Relaxed crystal structures

KPSe2S (Immm), relaxed in r2SCAN+rVV10:
{"group": "Immm", "cell": {"a": 7.128, "b": 8.359, "c": 9.285}, "sites": [["K", "4g", 0, 0.2595, 0], ["P", "4i", 0, 0, 0.3413], ["Se", "8m", 0.256, 0, 0.2233], ["S", "4h", 0, 0.1867, 0.5]]}

KPS3 (R3m), relaxed in r2SCAN+rVV10:
{"group": "R3m", "cell": {"a": 12.667, "c": 9.049}, "sites": [["K", "9b", 0.1551, 0.8449, 0], ["P", "9b", 0.0907, 0.9093, 0.5398], ["S", "9b", 0.0924, 0.9076, 0.3237], ["S", "9b", 0.1685, 0.8315, 0.6535], ["S", "9b", 0.2448, 0.7552, 0.2967]]}

KLiP2S6 (P1), relaxed in r2SCAN+rVV10:
{"group": "P1", "cell": {"a": 6.383, "b": 6.583, "c": 5.769, "alpha": 93.28, "beta": 106.76, "gamma": 101.47}, "sites": [["K", "1a", 0, 0, 0], ["Li", "1a", 0.1751, 0.6162, 0.5134], ["P", "1a", 0.4176, 0.195, 0.6523], ["P", "1a", 0.5583, 0.5026, 0.2166], ["S", "1a", 0.6668, 0.4375, 0.9079], ["S", "1a", 0.56, 0.206, 0.3599], ["S", "1a", 0.4519, 0.9239, 0.7711], ["S", "1a", 0.1109, 0.2442, 0.5622], ["S", "1a", 0.8175, 0.7286, 0.408], ["S", "1a", 0.2558, 0.5589, 0.1258]]}

KCuP2S6 (P1), relaxed in r2SCAN+rVV10:
{"group": "P1", "cell": {"a": 6.224, "b": 6.235, "c": 5.891, "alpha": 95.94, "beta": 103.66, "gamma": 100.95}, "sites": [["K", "1a", 0, 0, 0], ["Cu", "1a", 0.1747, 0.6189, 0.4841], ["P", "1a", 0.4262, 0.1898, 0.648], ["P", "1a", 0.5772, 0.4949, 0.2176], ["S", "1a", 0.6939, 0.422, 0.9079], ["S", "1a", 0.5666, 0.1841, 0.3499], ["S", "1a", 0.4329, 0.8955, 0.7512], ["S", "1a", 0.1262, 0.2692, 0.5778], ["S", "1a", 0.8408, 0.7304, 0.4105], ["S", "1a", 0.2753, 0.5648, 0.1346]]}

KCuP2S6 (P1), relaxed in r2SCAN:
{"group": "P1", "cell": {"a": 6.306, "b": 6.319, "c": 5.943, "alpha": 95.78, "beta": 103.68, "gamma": 101.31}, "sites": [["K", "1a", 0, 0, 0], ["Cu", "1a", 0.1799, 0.6157, 0.484], ["P", "1a", 0.4281, 0.1888, 0.6515], ["P", "1a", 0.5825, 0.4909, 0.2218], ["S", "1a", 0.6938, 0.4153, 0.9129], ["S", "1a", 0.5705, 0.1856, 0.3582], ["S", "1a", 0.4308, 0.8958, 0.7489], ["S", "1a", 0.1344, 0.2706, 0.5821], ["S", "1a", 0.8476, 0.7223, 0.4084], ["S", "1a", 0.2863, 0.5622, 0.1412]]}

K2P4S11 (P1), relaxed in r2SCAN+rVV10:
{"group": "P1", "cell": {"a": 8.513, "b": 8.994, "c": 5.66, "alpha": 96.73, "beta": 73.31, "gamma": 84.47}, "sites": [["K", "1a", 0, 0, 0], ["K", "1a", 0.6319, 0.4765, 0.7037], ["P", "1a", 0.3251, 0.3429, 0.2716], ["P", "1a", 0.0895, 0.4371, 0.905], ["P", "1a", 0.7153, 0.9, 0.6036], ["P", "1a", 0.4492, 0.9559, 0.2179], ["S", "1a", 0.5185, 0.1743, 0.2675], ["S", "1a", 0.2818, 0.2644, 0.9347], ["S", "1a", 0.0999, 0.3282, 0.5326], ["S", "1a", 0.6584, 0.8255, 0.2589], ["S", "1a", 0.4693, 0.8804, 0.8442], ["S", "1a", 0.4239, 0.5263, 0.3024], ["S", "1a", 0.8674, 0.3912, 0.0762], ["S", "1a", 0.1624, 0.632, 0.937], ["S", "1a", 0.8784, 0.7327, 0.6035], ["S", "1a", 0.7767, 0.1038, 0.6283], ["S", "1a", 0.228, 0.9249, 0.3987]]}

K2P4S11 (C2), relaxed in r2SCAN+rVV10:
{"group": "C2", "cell": {"a": 18.092, "b": 5.245, "c": 8.702, "beta": 88.09}, "sites": [["K", "4c", 0.8332, 0, 0.7547], ["P", "4c", 0.9709, 0.666, 0.1918], ["P", "4c", 0.8448, 0.1804, 0.2637], ["S", "2a", 0, -0.0939, 0], ["S", "4c", 0.8916, 0.4366, 0.0915], ["S", "4c", 0.9312, 0.9446, 0.3474], ["S", "4c", 0.0502, 0.507, 0.3013], ["S", "4c", 0.7748, 0.0039, 0.1324], ["S", "4c", 0.8136, 0.3669, 0.4486]]}

K2P4S11 (P1), relaxed in r2SCAN+rVV10:
{"group": "P1", "cell": {"a": 6.033, "b": 10.803, "c": 6.449, "alpha": 91.67, "beta": 100.81, "gamma": 101.03}, "sites": [["K", "1a", 0, 0, 0], ["K", "1a", 0.6067, 0.5154, 0.7701], ["P", "1a", 0.6287, 0.2179, 0.2246], ["P", "1a", 0.1698, 0.3773, 0.1608], ["P", "1a", 0.1771, 0.6851, 0.0425], ["P", "1a", 0.4909, 0.9131, 0.4339], ["S", "1a", 0.7571, 0.091, 0.4244], ["S", "1a", 0.3654, 0.2699, 0.3759], ["S", "1a", 0.8922, 0.3853, 0.3225], ["S", "1a", 0.3731, 0.5545, 0.2423], ["S", "1a", 0.4445, 0.8499, 0.1041], ["S", "1a", 0.5361, 0.1644, 0.9286], ["S", "1a", 0.0793, 0.3152, 0.869], ["S", "1a", 0.1504, 0.6396, 0.7431], ["S", "1a", 0.9106, 0.7001, 0.1618], ["S", "1a", 0.2156, 0.9555, 0.5038], ["S", "1a", 0.6939, 0.8209, 0.6112]]}

K3P7S19 (P1), relaxed in r2SCAN+rVV10:
{"group": "P1", "cell": {"a": 15.571, "b": 8.549, "c": 5.271, "alpha": 88.28, "beta": 89.46, "gamma": 95.8}, "sites": [["K", "1a", 0.273, 0.909, 0], ["K", "1a", 0.6823, 0.5185, 0.0076], ["K", "1a", 0.8806, 0.0707, 0.478], ["P", "1a", 0.114, 0.1657, 0.2277], ["P", "1a", 0.3014, 0.4318, 0.2218], ["P", "1a", 0.4453, 0.3929, 0.6828], ["P", "1a", 0.5141, 0.0223, 0.6891], ["P", "1a", 0.6616, 0.9905, 0.1993], ["P", "1a", 0.0274, 0.5276, 0.162], ["P", "1a", 0.8848, 0.5761, 0.6833], ["S", "1a", 0.2198, 0.2928, -0.0117], ["S", "1a", 0.0643, 0.3514, 0.4291], ["S", "1a", 0.3536, 0.2617, 0.4627], ["S", "1a", 0.3954, 0.5375, -0.0419], ["S", "1a", 0.4787, 0.2069, -0.0737], ["S", "1a", 0.5601, 0.8768, -0.0257], ["S", "1a", 0.6053, 0.1497, 0.4521], ["S", "1a", 0.9302, 0.4066, -0.0502], ["S", "1a", 0.9836, 0.6807, 0.4294], ["S", "1a", 0.0328, 0.0635, -0.0067], ["S", "1a", 0.1665, 1.0331, 0.4791], ["S", "1a", 0.2672, 0.6062, 0.4077], ["S", "1a", 0.536, 0.5324, 0.5203], ["S", "1a", 0.4207, 0.8924, 0.5344], ["S", "1a", 0.7006, 0.8129, 0.3904], ["S", "1a", 0.7399, 0.1458, 0.0087], ["S", "1a", 0.1104, 0.6509, -0.0531], ["S", "1a", 0.7978, 0.429, 0.5189], ["S", "1a", 0.854, 0.7613, 0.8599]]}

K3P7S19 (P1), relaxed in r2SCAN:
{"group": "P1", "cell": {"a": 15.678, "b": 8.853, "c": 5.369, "alpha": 87.04, "beta": 89.41, "gamma": 96.13}, "sites": [["K", "1a", 0.273, 0.909, 0], ["K", "1a", 0.6971, 0.5216, -0.0047], ["K", "1a", 0.8847, 0.0714, 0.4591], ["P", "1a", 0.123, 0.1706, 0.2129], ["P", "1a", 0.3142, 0.423, 0.1939], ["P", "1a", 0.4557, 0.3816, 0.6566], ["P", "1a", 0.5204, 0.017, 0.6756], ["P", "1a", 0.6672, 0.9882, 0.1821], ["P", "1a", 0.0366, 0.5222, 0.1371], ["P", "1a", 0.896, 0.57, 0.6564], ["S", "1a", 0.2297, 0.2909, 0.9746], ["S", "1a", 0.0734, 0.3509, 0.4009], ["S", "1a", 0.3644, 0.2581, 0.4392], ["S", "1a", 0.4073, 0.5204, 0.9246], ["S", "1a", 0.4873, 0.1987, 0.8975], ["S", "1a", 0.5663, 0.8785, 0.9632], ["S", "1a", 0.6113, 0.1375, 0.4339], ["S", "1a", 0.9401, 0.4071, 0.9287], ["S", "1a", 0.994, 0.6683, 0.399], ["S", "1a", 0.0435, 0.0722, 0.9828], ["S", "1a", 0.1729, 0.0434, 0.4685], ["S", "1a", 0.2842, 0.5945, 0.3686], ["S", "1a", 0.5462, 0.5189, 0.4971], ["S", "1a", 0.4269, 0.8899, 0.5343], ["S", "1a", 0.708, 0.8149, 0.3647], ["S", "1a", 0.744, 0.1445, -0.0034], ["S", "1a", 0.1198, 0.644, 0.9255], ["S", "1a", 0.8079, 0.4273, 0.5068], ["S", "1a", 0.8676, 0.7513, 0.8194]]}

K3P7S19 (P21), relaxed in r2SCAN+rVV10:
{"group": "P2_1", "cell": {"a": 30.955, "b": 5.244, "c": 8.631, "beta": 94.74}, "sites": [["K", "2a", 0.1566, -0.0073, 0.1037], ["K", "2a", 0.4508, 0.4999, 0.2248], ["K", "2a", 0.2551, 0.5, 0.6516], ["P", "2a", 0.0371, 0.6701, 0.9889], ["P", "2a", 0.0775, 0.6588, 0.6275], ["P", "2a", 0.1509, 0.1838, 0.5909], ["P", "2a", 0.3704, 0.1687, 0.7541], ["P", "2a", 0.4444, 0.6837, 0.7131], ["P", "2a", 0.3356, 0.1682, 0.1252], ["P", "2a", 0.2616, 0.6834, 0.1658], ["S", "2a", 0.0565, 0.9059, 0.81], ["S", "2a", 0.0805, 0.505, 0.128], ["S", "2a", 0.0112, 0.9479, 0.1354], ["S", "2a", 0.1248, 0.4425, 0.7552], ["S", "2a", 0.1005, 0.9454, 0.4857], ["S", "2a", 0.0341, 0.4736, 0.5045], ["S", "2a", 0.1926, 0.0069, 0.7378], ["S", "2a", 0.1681, 0.3702, 0.4099], ["S", "2a", 0.4169, 0.9398, 0.8752], ["S", "2a", 0.3938, 0.4482, 0.6073], ["S", "2a", 0.324, 0.009, 0.6244], ["S", "2a", 0.4854, 0.506, 0.8621], ["S", "2a", 0.4628, 0.8707, 0.5347], ["S", "2a", 0.353, 0.4089, 0.9398], ["S", "2a", 0.2892, 0.9393, 1.0038], ["S", "2a", 0.3122, 0.4476, 0.2719], ["S", "2a", 0.3819, 0.0084, 0.2552], ["S", "2a", 0.2206, 0.5055, 0.0169], ["S", "2a", 0.2431, 0.8712, 0.3439]]}

K3P7S19 (P21), relaxed in r2SCAN+rVV10:
{"group": "P2_1", "cell": {"a": 31.665, "b": 5.186, "c": 8.599, "beta": 95.1}, "sites": [["K", "2a", 0.1607, 0.9807, 0.1266], ["K", "2a", 0.4514, 0.4713, 0.2247], ["K", "2a", 0.2525, 0.42, 0.6285], ["P", "2a", 0.0365, 0.243, 0.9896], ["P", "2a", 0.0768, 0.2524, 0.6311], ["P", "2a", 0.148, 0.7237, 0.5853], ["P", "2a", 0.3725, 0.143, 0.7537], ["P", "2a", 0.4452, 0.6597, 0.7125], ["P", "2a", 0.337, 0.1457, 0.1211], ["P", "2a", 0.2652, 0.6661, 0.1677], ["S", "2a", 0.0566, 1.0029, 0.813], ["S", "2a", 0.0787, 0.4158, 0.1282], ["S", "2a", 0.0112, 0.9644, 0.1369], ["S", "2a", 0.1243, 0.4697, 0.7574], ["S", "2a", 0.0977, 0.9627, 0.4855], ["S", "2a", 0.0338, 0.4397, 0.5094], ["S", "2a", 0.1916, 0.9098, 0.7176], ["S", "2a", 0.1602, 0.5266, 0.4004], ["S", "2a", 0.4186, 0.9162, 0.8765], ["S", "2a", 0.3955, 0.4226, 0.6057], ["S", "2a", 0.3275, -0.0264, 0.6246], ["S", "2a", 0.4857, 0.4797, 0.8615], ["S", "2a", 0.463, 0.8488, 0.5334], ["S", "2a", 0.3544, 0.3885, 0.9367], ["S", "2a", 0.2907, 0.9175, -0.0011], ["S", "2a", 0.3155, 0.4295, 0.2701], ["S", "2a", 0.3824, -0.0182, 0.2514], ["S", "2a", 0.2223, 0.4809, 0.0314], ["S", "2a", 0.2515, 0.8641, 0.3497]]}
